Relaxed structures from a DFT study of the aqueous cleavage of the Si-O bond of SiF2-O in the ring SiF2O(SiH2O)2 (a cluster model of strained SiO2) by HF with H3O⁺; 3 further explicit waters, its parts already together

They can include metastable forms and fragments. Learned potentials proposed many of the starting structures.

The reactants' complex (3 F, 14 H, 7 O and 3 Si atoms, charge +1, singlet), relaxed in B3LYP-D4 in a continuum of water:
27
pbc="F F F"
F -0.955 -1.306 -0.923
Si 0.603 -1.454 -1.185
F 0.701 -2.403 -2.457
O 1.263 -0.019 -1.527
Si 2.575 0.78 -0.849
O 3.16 -0.222 0.317
Si 2.662 -1.645 0.984
O 1.353 -2.131 0.066
F 0.366 0.484 1.406
O -1.425 1.871 0.143
O -3.316 0.211 0.847
O -0.95 1.774 -2.345
O -1.306 -0.912 2.332
H 2.112 2.056 -0.285
H 3.59 0.957 -1.9
H 2.243 -1.469 2.382
H 3.725 -2.652 0.835
H -0.356 -0.182 1.847
H -2.221 1.277 0.347
H -0.647 1.434 0.598
H -1.245 1.856 -0.88
H -3.696 -0.328 0.133
H -4.074 0.597 1.315
H -0.762 2.639 -2.744
H -0.119 1.27 -2.412
H -1.158 -1.847 2.11
H -2.123 -0.636 1.845

The products' complex (3 F, 14 H, 7 O and 3 Si atoms, charge +1, singlet), relaxed in B3LYP-D4 in a continuum of water:
27
pbc="F F F"
F 0.822 -3.245 0.697
Si -0.629 -2.669 0.427
F -1.322 -2.321 1.806
O -0.673 -1.486 -0.618
Si -0.362 -0.652 -2.01
O 1.249 -0.474 -2.182
Si 2.637 0.148 -1.552
O 2.319 0.893 -0.116
F -1.458 -3.909 -0.132
O -3.217 0.392 0.846
O -0.931 1.269 1.627
O 0.875 -0.51 1.751
O 0.322 2.773 -0.126
H -0.869 -1.438 -3.147
H -1.021 0.657 -1.866
H 3.567 -0.954 -1.248
H 3.185 1.1 -2.54
H 1.691 1.659 -0.123
H -3.193 -0.187 0.067
H 0.502 3.689 0.144
H -3.637 -0.142 1.54
H -0.541 1.893 0.937
H -0.241 0.506 1.738
H -1.819 0.891 1.286
H 1.295 -0.635 2.617
H -0.106 2.835 -0.997
H 1.551 -0.083 1.174

An intermediate (3 F, 14 H, 7 O and 3 Si atoms, charge +1, singlet), relaxed in B3LYP-D4 in a continuum of water:
27
pbc="F F F"
F -1.86 1.231 0.4
Si -0.94 1.3 -0.952
F -2.34 1.45 -1.868
O -0.349 2.725 -1.526
Si 0.977 3.69 -1.485
O 2.183 2.809 -0.782
Si 2.077 1.303 -0.113
O 0.476 0.962 0.076
F -0.613 -0.107 -1.777
O -0.946 -2.515 -0.643
O 1.219 -2.776 0.77
O 0.041 -0.732 1.964
O -2.374 -1.567 1.314
H 1.366 4.043 -2.863
H 0.7 4.889 -0.671
H 2.722 0.333 -1.024
H 2.716 1.298 1.217
H -2.933 -0.809 1.065
H -0.798 -1.712 -1.203
H -1.601 -2.224 0.081
H -0.066 -2.698 -0.161
H 2.056 -2.567 0.32
H 1.361 -3.624 1.223
H 0.581 -1.524 1.654
H 0.19 -0.008 1.243
H -0.92 -1.023 1.878
H -2.925 -2.149 1.864

An intermediate (3 F, 14 H, 7 O and 3 Si atoms, charge +1, singlet), relaxed in B3LYP-D4 in a continuum of water:
27
pbc="F F F"
F -2.935 1.08 -0.676
Si -1.347 0.7 -0.829
F -0.928 1.481 0.518
O -1.117 1.348 -2.292
Si -0.127 1.482 -3.601
O 1.093 0.394 -3.37
Si 1.537 -0.475 -2.054
O 0.607 0.17 -0.799
F -1.603 -0.896 -0.752
O -1.893 0.295 3.059
O -0.141 -2.743 0.891
O 1.882 0.654 1.431
O 0.282 -1.013 2.717
H -0.879 1.118 -4.813
H 0.42 2.848 -3.657
H 2.95 -0.263 -1.704
H 1.18 -1.889 -2.249
H 0.091 -1.736 2.004
H -1.852 1.05 2.448
H -1.985 0.686 3.943
H 1.858 1.582 1.722
H -0.693 -2.297 0.223
H -0.657 -3.512 1.183
H 2.823 0.408 1.408
H 1.092 0.39 0.063
H 0.932 -0.369 2.302
H -0.589 -0.493 2.884
